Relaxed structures from a DFT study of Si substituting for Co at the coincidence interface of B20 CoSi(001) with O-terminated α-quartz SiO2(0001)

They can include metastable forms and reference structures, such as a clean host or a free molecule. Learned potentials proposed many of the starting structures, and made any amorphous part.

A periodic cell (Co80O84Si117, net moment 18.2 μB), relaxed in r2SCAN with the first 53 atoms held:
281
Lattice="8.7644 0 0 -4.3822 17.5288 0 0.4487 0.4788 22.386" pbc="T T T"
Si 4.961 2.106 0.055
Si 5.24 7.024 0.192
Co 1.742 8.999 0.379
Si 0.798 11.449 0.407
Si 0.875 2.585 0.453
Si -3.545 15.672 0.505
Si 0.904 15.664 0.513
Co 1.72 0.313 0.612
Co 6.08 4.742 0.554
Co 1.71 4.808 0.555
Si 0.775 6.864 0.585
Co 6.117 9.206 0.722
Co 1.696 13.531 0.729
Co 6.09 0.322 0.773
Co -2.66 13.545 0.801
Si -0.496 4.602 1.247
Si 8.269 0.207 1.279
Si -0.508 8.976 1.32
Si 3.877 13.313 1.329
Si 3.868 0.141 1.441
Co 3.057 2.437 1.383
Si 3.843 4.599 1.356
Co -1.408 6.84 1.446
Co 3.075 6.915 1.446
Si 3.875 9.056 1.356
Co -1.292 11.284 1.366
Si -0.504 13.457 1.439
Co 7.423 2.461 1.516
Co 2.893 11.208 1.535
Co -1.381 15.606 1.588
Co 3.031 15.618 1.562
Si 5.923 9.866 20.24
Si 1.779 1.91 20.289
Si 1.935 6.838 20.293
Si 1.665 12.05 20.29
Si -2.712 14.77 20.303
Si 1.408 17.558 20.334
Si 5.902 5.007 20.362
O 5.599 11.293 20.96
O 2.257 5.487 21.055
O 2.32 0.68 21.152
O 5.605 1.396 21.216
O 0.958 2.953 21.24
O -2.026 13.551 21.185
O 5.63 6.295 21.336
O 5.339 15.816 21.296
O 1.158 16.252 21.252
O 1.503 8 21.426
O 6.083 8.739 21.401
O 1.635 10.843 21.438
O 1.351 13.187 21.415
O 6.093 3.86 21.544
Si -2.283 12.115 22.076
Co 0.812 1.567 2.695
Si 1.697 3.801 2.691
Si 6.032 3.769 2.696
Co 0.8 5.93 2.731
Co 5.162 5.908 2.718
Si 6.019 8.141 2.747
Si 1.681 8.167 2.709
Co 0.767 10.272 2.668
Co 5.182 1.575 2.755
Co 5.171 10.325 2.792
Si -2.738 12.504 2.771
Si 1.656 12.555 2.795
Co 0.791 14.714 2.847
Co 5.151 14.693 2.79
Si -2.716 16.947 2.772
Si 1.692 16.941 2.818
Si -1.353 5.945 3.538
Si -1.373 10.34 3.536
Si 3.042 1.593 3.558
Si 7.425 1.585 3.583
Co -0.427 3.719 3.62
Co 3.926 3.706 3.635
Si 3.032 5.965 3.557
Co -0.448 8.102 3.634
Co 3.919 8.096 3.649
Si 3.029 10.336 3.586
Si -1.358 14.727 3.638
Si 3.041 14.729 3.621
Co -0.451 12.46 3.666
Co 3.91 12.47 3.703
Co -0.439 16.876 3.718
Co 3.955 16.889 3.659
Co 1.739 0.285 4.913
Co 1.715 4.635 4.891
Co 6.088 4.623 4.877
Co 1.703 9.044 4.895
Co 6.077 9.006 4.904
Co -2.663 13.402 4.93
Co 1.726 13.392 4.949
Co 6.087 0.278 4.964
Si 0.862 2.41 4.95
Si 5.211 2.388 5.003
Si 0.837 6.767 4.952
Si 5.214 6.752 4.953
Si 0.83 11.158 4.986
Si 5.237 11.159 4.991
Si -3.539 15.549 4.994
Si 0.851 15.558 5.057
Si -0.545 4.592 5.749
Si 8.252 0.205 5.771
Co 7.35 2.467 5.811
Si 3.841 4.575 5.777
Co -1.409 6.814 5.789
Co 2.963 6.824 5.822
Si -0.557 8.976 5.766
Si 3.837 8.953 5.788
Co -1.391 11.201 5.833
Si -0.502 13.354 5.805
Si 3.859 13.364 5.821
Co -1.401 15.637 5.839
Co 2.99 15.596 5.836
Si 3.857 0.223 5.88
Co 3.005 2.415 5.856
Co 2.935 11.234 5.87
Co 0.797 1.538 7.076
Si 1.642 3.746 7.128
Co 0.76 5.894 7.096
Co 5.152 5.883 7.093
Si 6.017 8.127 7.124
Co 0.805 10.238 7.096
Co 5.12 10.279 7.107
Co 5.168 14.687 7.13
Si 1.663 8.117 7.175
Si -2.726 12.516 7.182
Co 0.818 14.682 7.191
Si -2.713 16.91 7.22
Co 5.146 1.472 7.288
Si 6.026 3.693 7.257
Si 1.648 16.881 7.284
Si 1.657 12.492 7.415
Si 7.424 1.458 7.836
Si -1.374 14.627 7.812
Co 3.852 3.726 7.992
Co -0.497 3.753 7.988
Si 2.998 5.945 7.963
Si 7.382 5.991 7.951
Co -0.487 8.089 7.957
Si 2.985 10.298 7.972
Si -1.278 10.396 8.024
Co -0.547 12.54 8.004
Co 3.925 12.465 7.997
Si 3.013 14.707 7.952
Co 3.898 16.905 7.962
Si 3 1.603 8.086
Co 3.868 8.063 8.074
Co -0.54 16.826 8.326
Co 6.108 9.06 9.18
Co 1.557 0.332 9.291
Co 1.601 4.667 9.252
Co 6.103 4.702 9.299
Co -2.703 13.396 9.339
Si 5.25 6.801 9.374
Co 1.726 8.952 9.389
Si 0.567 2.357 9.453
Si 0.774 6.844 9.486
Si 5.232 11.133 9.466
Co 0.672 11.163 9.526
Co 1.915 16.11 9.464
Si 5.439 0.672 9.624
Co 2.009 13.462 9.578
Co 6.966 2.474 9.714
Si -2.361 15.692 9.714
Co -0.224 14.538 9.786
Co 4.221 15.2 9.811
Si 3.949 4.698 9.973
Si -0.537 9.107 10.025
Co 2.962 11.114 10.014
Co -1.375 6.989 10.149
Co 2.729 2.633 10.2
Si -0.558 4.769 10.15
Co 2.911 6.687 10.249
Si 3.996 9.06 10.163
Si 3.521 17.72 10.163
Si -1.015 12.398 10.409
Si 3.29 0.351 10.639
Si 4.089 12.996 10.558
Si 1.694 14.917 11.299
Si 1.875 5.037 11.424
Si 1.629 10.058 11.464
Si 5.968 2.633 11.554
O 4.021 8.08 11.581
O 3.827 17.753 11.81
O 0.148 4.887 11.878
O 7.105 6.793 12.03
O -1.299 12.111 12.016
O 0.19 15.021 12.035
O 4.456 2.919 12.125
O -1.199 17.195 12.145
O 4.341 12.889 12.188
O 0.179 9.983 12.285
O 2.624 14.839 12.645
O 2.487 4.493 12.842
O 2.533 9.748 12.817
O 6.736 2.14 12.896
Si -0.688 5.969 12.944
Si 7.974 1.094 13.148
Si 3.645 8.616 13.092
Si -0.551 11.177 13.109
Si -0.455 16.093 13.085
Si 3.685 13.823 13.324
Si 3.693 3.575 13.415
O 0.512 1.952 13.584
O 0.503 6.803 13.649
O 4.916 9.266 13.806
O 0.518 12.091 13.898
O 0.667 16.89 13.915
O 7.356 5.015 14.03
O 3.038 7.421 13.993
O 4.826 14.728 13.983
O -1.527 10.438 14.131
O -1.405 15.278 14.094
O 4.752 4.457 14.218
O 3.034 2.398 14.285
O 2.99 12.885 14.431
O 3.155 17.657 14.365
Si 1.541 2.061 14.835
Si 1.644 7.083 14.757
Si 6.051 9.661 14.872
Si -2.649 14.675 14.932
Si 6.149 4.617 15.022
Si 1.631 12.288 15.053
Si 1.785 17.144 15.054
O 1.568 0.624 15.538
O -2.395 13.163 15.468
O 6.586 8.312 15.588
O 6.519 3.227 15.739
O 1.857 5.769 15.655
O 1.208 8.334 15.679
O 1.975 10.873 15.738
O 2.098 15.759 15.816
O 1.121 3.229 15.868
O 5.486 10.686 15.986
O 5.623 0.75 16.071
O 5.907 5.786 16.093
O 1.064 13.337 16.15
O -2.962 15.586 16.215
Si 1.477 9.619 16.617
Si 5.866 12.127 16.619
Si 1.427 4.596 16.68
Si 6.127 7.249 16.72
Si -3.01 17.104 16.743
Si 5.98 2.145 16.818
Si 1.487 14.717 16.892
O 4.722 7.73 17.345
O 0.094 10.022 17.349
O 4.508 12.648 17.317
O 0.061 4.999 17.448
O 4.657 2.738 17.515
O 0.165 15.368 17.536
O 4.327 17.308 17.475
O 2.66 4.436 17.704
O 2.615 9.294 17.708
O -1.7 11.95 17.703
O -1.737 17.29 17.708
O 7.276 7.13 17.849
O 7.157 1.903 17.892
O 2.62 14.393 18.002
Si 3.803 8.486 18.431
Si -0.639 10.966 18.43
Si 3.761 3.605 18.544
Si 3.771 13.394 18.542
Si -0.674 16.372 18.496
Si 8.148 0.826 18.587
Si -0.542 6.015 18.555
O 0.691 1.563 19.137
O 0.342 17.447 19.136
O 4.715 9.547 19.241
O 0.459 11.847 19.233
O 4.742 4.646 19.327
O 0.668 6.774 19.276
O 4.904 14.201 19.336
O 3.197 7.418 19.459
O -1.437 10.005 19.461
O 3.044 12.291 19.499
O -1.486 15.421 19.507
O 3.045 2.639 19.585
O 7.307 5.181 19.602
O 2.911 17.575 19.717

A periodic cell (Co80O84Si117, net moment 21.7 μB), relaxed in r2SCAN with the first 53 atoms held:
281
Lattice="8.7644 0 0 -4.3822 17.5288 0 0.4487 0.4788 22.386" pbc="T T T"
Si 4.961 2.106 0.055
Si 5.24 7.024 0.192
Co 1.742 8.999 0.379
Si 0.798 11.449 0.407
Si 0.875 2.585 0.453
Si -3.545 15.672 0.505
Si 0.904 15.664 0.513
Co 1.72 0.313 0.612
Co 6.08 4.742 0.554
Co 1.71 4.808 0.555
Si 0.775 6.864 0.585
Co 6.117 9.206 0.722
Co 1.696 13.531 0.729
Co 6.09 0.322 0.773
Co -2.66 13.545 0.801
Si -0.496 4.602 1.247
Si 8.269 0.207 1.279
Si -0.508 8.976 1.32
Si 3.877 13.313 1.329
Si 3.868 0.141 1.441
Co 3.057 2.437 1.383
Si 3.843 4.599 1.356
Co -1.408 6.84 1.446
Co 3.075 6.915 1.446
Si 3.875 9.056 1.356
Co -1.292 11.284 1.366
Si -0.504 13.457 1.439
Co 7.423 2.461 1.516
Co 2.893 11.208 1.535
Co -1.381 15.606 1.588
Co 3.031 15.618 1.562
Si 5.923 9.866 20.24
Si 1.779 1.91 20.289
Si 1.935 6.838 20.293
Si 1.665 12.05 20.29
Si -2.712 14.77 20.303
Si 1.408 17.558 20.334
Si 5.902 5.007 20.362
O 5.599 11.293 20.96
O 2.257 5.487 21.055
O 2.32 0.68 21.152
O 5.605 1.396 21.216
O 0.958 2.953 21.24
O -2.026 13.551 21.185
O 5.63 6.295 21.336
O 5.339 15.816 21.296
O 1.158 16.252 21.252
O 1.503 8 21.426
O 6.083 8.739 21.401
O 1.635 10.843 21.438
O 1.351 13.187 21.415
O 6.093 3.86 21.544
Si -2.283 12.115 22.076
Co 0.816 1.568 2.699
Si 1.699 3.798 2.696
Si 6.03 3.769 2.683
Co 0.805 5.923 2.73
Co 5.169 5.914 2.715
Si 6.025 8.148 2.743
Si 1.687 8.171 2.705
Co 0.77 10.276 2.666
Co 5.179 1.574 2.751
Co 5.175 10.334 2.787
Si -2.736 12.513 2.773
Si 1.657 12.56 2.795
Co 5.146 14.7 2.798
Si -2.723 16.948 2.782
Si 1.688 16.935 2.809
Co 0.789 14.714 2.851
Si -1.34 5.955 3.533
Si -1.368 10.347 3.531
Si 3.034 1.591 3.563
Si 7.435 1.581 3.57
Co -0.428 3.705 3.65
Co 3.929 3.714 3.621
Si 3.039 5.968 3.554
Co -0.436 8.107 3.63
Co 3.927 8.101 3.642
Si 3.036 10.342 3.582
Si -1.361 14.733 3.643
Si 3.035 14.738 3.631
Co -0.454 12.468 3.667
Co 3.91 12.482 3.706
Co -0.434 16.878 3.712
Co 3.939 16.886 3.682
Co 1.716 0.281 4.939
Co 6.122 0.294 4.943
Co 1.728 4.634 4.89
Co 6.123 4.619 4.857
Si 5.233 6.763 4.941
Co 1.717 9.05 4.886
Co 6.089 9.017 4.896
Co -2.675 13.419 4.939
Si 0.87 2.403 4.977
Si 5.223 2.406 4.962
Si 0.859 6.771 4.951
Si 0.835 11.163 4.975
Si 5.241 11.168 4.985
Co 1.726 13.397 4.952
Si -3.552 15.559 5.02
Si 0.846 15.561 5.059
Si 3.832 0.214 5.843
Si 8.245 0.203 5.837
Co 3.004 2.435 5.846
Co 7.354 2.474 5.847
Si -0.51 4.608 5.764
Si 3.861 4.589 5.761
Co -1.387 6.825 5.765
Co 2.991 6.828 5.809
Si -0.544 8.989 5.753
Si 3.853 8.959 5.779
Co -1.391 11.217 5.831
Si -0.514 13.361 5.805
Si 3.859 13.377 5.829
Co 2.944 11.239 5.861
Co -1.411 15.639 5.856
Co 2.976 15.623 5.873
Co 5.177 1.488 7.083
Co 0.75 1.555 7.132
Si 1.677 3.748 7.146
Co 0.818 5.91 7.101
Co 5.195 5.902 7.07
Si 6.047 8.141 7.109
Co 0.822 10.242 7.079
Co 5.134 10.286 7.099
Si 6.048 3.742 7.211
Si 1.694 8.124 7.16
Si -2.736 12.527 7.183
Co 0.801 14.676 7.179
Co 5.146 14.711 7.183
Si -2.732 16.937 7.241
Si 1.653 16.918 7.34
Si 1.646 12.482 7.384
Si -1.397 14.64 7.83
Si 7.452 6.031 7.91
Co -0.457 8.126 7.944
Si 2.953 14.668 7.942
Si 7.352 1.488 7.963
Co -0.451 3.703 8.002
Co 3.918 3.759 7.965
Si 3.045 5.948 7.956
Si 3.003 10.3 7.96
Si -1.266 10.404 8.005
Co 3.911 12.468 7.999
Co -0.548 12.556 8.02
Si 3.145 1.62 8.072
Co 3.905 8.069 8.059
Co 3.882 16.923 8.125
Co -0.474 16.809 8.272
Co 6.263 4.748 9.243
Co 6.129 9.066 9.17
Co 1.734 0.403 9.26
Co 1.691 4.652 9.299
Co -2.731 13.37 9.347
Si 5.315 6.82 9.361
Si 0.858 6.888 9.44
Co 1.762 8.959 9.372
Co 0.674 11.144 9.513
Si 5.233 11.119 9.453
Co 1.734 15.924 9.475
Si 0.854 2.457 9.591
Co 1.952 13.355 9.602
Si -2.591 15.719 9.638
Co 5.678 0.876 9.666
Co -0.279 14.505 9.778
Co 4.073 15.008 9.812
Si 7.183 2.792 9.959
Si 4.095 4.713 9.964
Si -0.511 9.15 10.019
Co 2.972 11.078 10.019
Co -1.316 7.051 10.138
Co 3.129 2.569 10.164
Si -0.419 4.956 10.183
Co 3 6.702 10.239
Si 4.025 9.049 10.165
Si 3.3 17.253 10.315
Si -1.05 12.343 10.398
Si -0.774 17.674 10.457
Si 4.085 12.892 10.624
Si 1.635 14.714 11.334
Si 1.946 5.119 11.438
Si 5.586 1.862 11.549
Si 1.661 10.046 11.466
O 4.053 8.069 11.586
O 3.892 17.636 11.808
O 0.212 4.998 11.896
O 7.131 6.852 12.029
O -1.311 12.067 12.011
O -1.047 17.115 12.013
O 4.261 2.66 12.114
O 0.16 14.848 12.103
O 0.193 9.965 12.261
O 4.366 12.827 12.251
O 2.602 14.744 12.654
O 2.526 4.487 12.822
O 2.526 9.7 12.833
O 6.554 1.794 12.861
Si -0.681 6.025 12.962
Si 3.653 8.585 13.099
Si -0.548 11.143 13.101
Si -0.449 16.023 13.059
Si 7.928 0.946 13.155
Si 3.648 3.482 13.399
Si 3.679 13.766 13.363
O 0.377 1.919 13.608
O 0.488 6.858 13.698
O 4.915 9.252 13.813
O 0.516 12.063 13.893
O 0.667 16.809 13.915
O 7.367 5.024 14.011
O 3.052 7.387 14.005
O 4.782 14.712 14.023
O 4.802 4.311 14.116
O -1.508 10.389 14.127
O -1.469 15.303 14.07
O 2.925 2.388 14.32
O 3.183 17.489 14.375
O 2.982 12.838 14.476
Si 1.433 2.03 14.849
Si 1.663 7.051 14.784
Si 6.06 9.631 14.872
Si -2.67 14.659 14.938
Si 6.152 4.574 14.972
Si 1.611 12.242 15.068
Si 1.78 17.064 15.061
O 1.491 0.585 15.533
O -2.396 13.142 15.455
O 1.855 5.692 15.618
O 6.577 8.271 15.578
O 6.543 3.202 15.718
O 1.952 10.817 15.728
O 1.253 8.263 15.765
O 2.07 15.691 15.843
O 1.028 3.186 15.896
O 5.646 0.722 16.035
O 5.839 5.751 16.026
O 5.507 10.662 15.987
O 1.036 13.274 16.179
O -2.955 15.548 16.241
Si 5.876 12.108 16.615
Si 1.415 4.552 16.678
Si 6.095 7.198 16.691
Si 1.482 9.587 16.651
Si 6.001 2.114 16.794
Si -3.015 17.07 16.753
Si 1.464 14.653 16.92
O 4.699 7.701 17.327
O 4.52 12.621 17.324
O 0.094 9.992 17.368
O 4.687 2.706 17.512
O 0.077 4.989 17.467
O 4.341 17.25 17.522
O 0.152 15.322 17.563
O 2.674 4.381 17.669
O 2.627 9.316 17.746
O -1.686 11.941 17.695
O -1.712 17.284 17.674
O 7.243 7.069 17.821
O 7.181 1.864 17.86
O 2.609 14.343 18.018
Si 3.81 8.471 18.431
Si -0.633 10.958 18.434
Si 3.78 3.577 18.531
Si -0.671 16.365 18.492
Si 8.16 0.804 18.594
Si -0.542 6.006 18.561
Si 3.782 13.365 18.551
O 0.697 1.561 19.132
O 0.355 17.437 19.124
O 4.738 9.527 19.227
O 0.468 11.849 19.224
O 4.753 4.632 19.313
O 0.661 6.787 19.275
O 4.908 14.191 19.335
O 3.202 7.406 19.459
O -1.429 10.011 19.475
O 3.059 12.267 19.516
O -1.496 15.441 19.513
O 3.053 2.629 19.582
O 7.316 5.176 19.619
O 2.916 17.579 19.734

A periodic cell (Co80O84Si117, net moment 17.6 μB), relaxed in r2SCAN with the first 53 atoms held:
281
Lattice="8.7644 0 0 -4.3822 17.5288 0 0.4487 0.4788 22.386" pbc="T T T"
Si 4.961 2.106 0.055
Si 5.24 7.024 0.192
Co 1.742 8.999 0.379
Si 0.798 11.449 0.407
Si 0.875 2.585 0.453
Si -3.545 15.672 0.505
Si 0.904 15.664 0.513
Co 1.72 0.313 0.612
Co 6.08 4.742 0.554
Co 1.71 4.808 0.555
Si 0.775 6.864 0.585
Co 6.117 9.206 0.722
Co 1.696 13.531 0.729
Co 6.09 0.322 0.773
Co -2.66 13.545 0.801
Si -0.496 4.602 1.247
Si 8.269 0.207 1.279
Si -0.508 8.976 1.32
Si 3.877 13.313 1.329
Si 3.868 0.141 1.441
Co 3.057 2.437 1.383
Si 3.843 4.599 1.356
Co -1.408 6.84 1.446
Co 3.075 6.915 1.446
Si 3.875 9.056 1.356
Co -1.292 11.284 1.366
Si -0.504 13.457 1.439
Co 7.423 2.461 1.516
Co 2.893 11.208 1.535
Co -1.381 15.606 1.588
Co 3.031 15.618 1.562
Si 5.923 9.866 20.24
Si 1.779 1.91 20.289
Si 1.935 6.838 20.293
Si 1.665 12.05 20.29
Si -2.712 14.77 20.303
Si 1.408 17.558 20.334
Si 5.902 5.007 20.362
O 5.599 11.293 20.96
O 2.257 5.487 21.055
O 2.32 0.68 21.152
O 5.605 1.396 21.216
O 0.958 2.953 21.24
O -2.026 13.551 21.185
O 5.63 6.295 21.336
O 5.339 15.816 21.296
O 1.158 16.252 21.252
O 1.503 8 21.426
O 6.083 8.739 21.401
O 1.635 10.843 21.438
O 1.351 13.187 21.415
O 6.093 3.86 21.544
Si -2.283 12.115 22.076
Co 0.812 1.569 2.703
Si 1.702 3.799 2.697
Si 6.036 3.772 2.687
Co 0.808 5.924 2.731
Co 5.171 5.913 2.716
Si 6.025 8.147 2.744
Si 1.687 8.173 2.706
Co 0.771 10.276 2.663
Co 5.182 1.574 2.752
Co 5.168 10.33 2.786
Si -2.744 12.512 2.77
Si 1.656 12.562 2.792
Co 0.787 14.719 2.846
Co 5.139 14.702 2.797
Si -2.728 16.948 2.779
Si 1.69 16.938 2.81
Si -1.337 5.96 3.536
Si -1.371 10.344 3.523
Si 3.039 1.6 3.562
Si 7.435 1.587 3.579
Co -0.424 3.713 3.649
Co 3.935 3.716 3.625
Si 3.043 5.971 3.554
Co -0.437 8.107 3.628
Co 3.927 8.104 3.648
Si 3.029 10.345 3.586
Si -1.369 14.735 3.635
Si 3.031 14.742 3.634
Co -0.455 12.473 3.655
Co 3.904 12.485 3.704
Co -0.435 16.883 3.712
Co 3.933 16.89 3.69
Co 1.722 0.294 4.922
Co 1.74 4.64 4.891
Co 6.131 4.629 4.86
Si 0.86 6.774 4.947
Si 5.237 6.765 4.946
Co 6.079 9.017 4.896
Co 1.714 9.052 4.893
Co -2.696 13.423 4.928
Co 1.721 13.405 4.946
Co 6.12 0.289 4.95
Si 0.871 2.413 4.983
Si 5.24 2.411 4.967
Si 0.832 11.169 4.971
Si 5.221 11.168 4.983
Si -3.567 15.565 5.02
Si 0.845 15.562 5.054
Si -0.541 8.99 5.745
Co 3.021 2.441 5.848
Co 7.362 2.463 5.828
Si -0.507 4.612 5.764
Si 3.873 4.589 5.766
Co -1.382 6.835 5.786
Co 2.987 6.833 5.812
Si 3.847 8.968 5.788
Co -1.412 11.206 5.78
Si -0.53 13.367 5.775
Si 3.845 13.378 5.838
Co -1.418 15.65 5.816
Si 3.85 0.225 5.851
Si 8.227 0.206 5.862
Co 2.935 11.241 5.868
Co 2.955 15.626 5.902
Co 0.757 1.546 7.119
Co 5.238 1.499 7.096
Co 0.829 5.92 7.099
Co 5.191 5.904 7.078
Si 6.039 8.139 7.116
Co 0.815 10.257 7.084
Co 5.138 10.291 7.107
Si 1.693 3.747 7.151
Si 6.096 3.735 7.228
Si 1.695 8.141 7.172
Si -2.748 12.546 7.18
Co 0.788 14.652 7.181
Co 5.144 14.725 7.169
Si -2.723 16.978 7.199
Si 1.654 12.482 7.433
Si 1.659 16.909 7.395
Si -1.42 14.697 7.797
Si -1.3 6.022 7.947
Si -1.298 10.376 7.915
Co -0.587 12.523 7.913
Si 7.418 1.496 8.045
Si 3.18 1.603 8.038
Co 3.944 3.738 7.973
Co -0.421 3.807 7.965
Si 3.041 5.958 7.953
Co -0.452 8.136 7.963
Si 2.994 10.318 7.982
Co 3.922 12.48 8.013
Si 2.941 14.635 7.982
Co 3.892 8.08 8.063
Co -0.526 16.839 8.157
Co 3.917 16.857 8.187
Co 6.169 4.765 9.242
Co 6.14 9.065 9.185
Co 1.744 0.482 9.253
Co 1.71 4.656 9.295
Si 5.314 6.843 9.347
Co 1.747 8.975 9.388
Si 5.233 11.114 9.434
Co -2.509 13.471 9.415
Si 0.703 2.467 9.541
Si 0.827 6.839 9.464
Si -2.797 15.819 9.476
Co 1.588 15.79 9.481
Co 5.463 0.822 9.611
Co 0.701 11.24 9.555
Si -0.003 13.955 9.579
Co 7.109 2.736 9.841
Co 2.115 13.289 9.778
Si 4.043 4.739 9.944
Co 4.02 14.936 9.907
Si -0.494 9.177 10.025
Co -1.311 7.034 10.149
Co 3.039 11.075 10.064
Co 3.06 2.506 10.208
Si -0.503 4.763 10.203
Si 4.022 9.025 10.177
Si 3.057 17.406 10.243
Co 2.971 6.706 10.253
Si -1.308 11.847 10.405
Si -0.821 17.587 10.493
Si 4.198 12.859 10.75
Si 5.691 2.127 11.406
Si 1.889 5.128 11.447
Si 1.71 14.72 11.414
Si 1.718 10.073 11.502
O 4.038 8.031 11.593
O 3.755 17.65 11.729
O 0.195 4.966 11.918
O 4.261 2.791 11.989
O 7.127 6.833 12.02
O -1.084 16.878 11.97
O -1.451 11.844 12.053
O 0.256 9.93 12.294
O 4.497 12.835 12.369
O 0.362 14.742 12.355
O 2.847 14.878 12.583
O 6.5 1.857 12.816
O 2.52 4.529 12.825
O 2.588 9.717 12.864
Si -0.696 6.005 12.965
Si 7.846 0.97 13.092
Si 3.674 8.56 13.114
Si -0.56 11.048 13.146
Si -0.418 15.935 13.116
Si 3.635 3.48 13.344
Si 3.738 13.811 13.41
O 0.344 1.883 13.557
O 0.476 6.843 13.694
O 4.961 9.194 13.813
O 0.441 12.056 13.902
O 7.332 5.03 14.022
O 3.046 7.372 14.011
O 0.572 16.879 13.967
O 4.777 4.26 14.133
O -1.445 15.214 14.117
O 2.899 2.328 14.184
O -1.43 10.254 14.216
O 4.782 14.713 14.196
O 3.115 17.518 14.323
O 2.884 12.897 14.415
Si 1.422 1.994 14.778
Si 1.647 7.052 14.782
Si 6.076 9.556 14.909
Si 6.13 4.536 14.977
Si -2.625 14.622 15.031
Si 1.553 12.27 15.055
Si 1.744 17.084 15.058
O 1.488 0.561 15.5
O -2.371 13.091 15.506
O 1.827 5.708 15.639
O 6.565 8.189 15.608
O 6.557 3.169 15.71
O 1.247 8.29 15.733
O 1.932 10.855 15.725
O 1.069 3.173 15.83
O 2.053 15.692 15.807
O 5.51 10.61 16
O 5.65 0.706 16.09
O 5.8 5.684 16.06
O 0.992 13.294 16.178
O -2.855 15.534 16.33
Si 1.487 9.602 16.633
Si 5.872 12.054 16.643
Si 1.418 4.522 16.658
Si 6.08 7.126 16.721
Si 6.015 2.109 16.811
Si -2.99 17.082 16.756
Si 1.457 14.67 16.905
O 4.512 12.588 17.329
O 4.697 7.657 17.358
O 0.107 9.976 17.385
O 4.707 2.713 17.527
O 0.082 4.92 17.479
O 4.354 17.255 17.51
O 2.68 4.36 17.648
O 0.162 15.354 17.568
O 2.652 9.319 17.707
O -1.706 11.893 17.736
O -1.701 17.345 17.687
O 7.243 7.004 17.832
O 7.198 1.876 17.877
O 2.618 14.341 17.985
Si 3.813 8.473 18.427
Si 3.783 3.579 18.532
Si -0.626 10.931 18.455
Si 3.781 13.364 18.542
Si -0.677 16.39 18.492
Si 8.166 0.797 18.593
Si -0.528 5.953 18.565
O 0.701 1.552 19.137
O 0.347 17.454 19.136
O 4.748 9.534 19.213
O 0.466 11.844 19.23
O 4.748 4.645 19.315
O 0.671 6.756 19.265
O 4.908 14.185 19.334
O 3.194 7.433 19.473
O -1.411 9.984 19.503
O 3.054 12.274 19.515
O -1.51 15.454 19.5
O 3.052 2.637 19.589
O 7.33 5.144 19.639
O 2.915 17.568 19.727
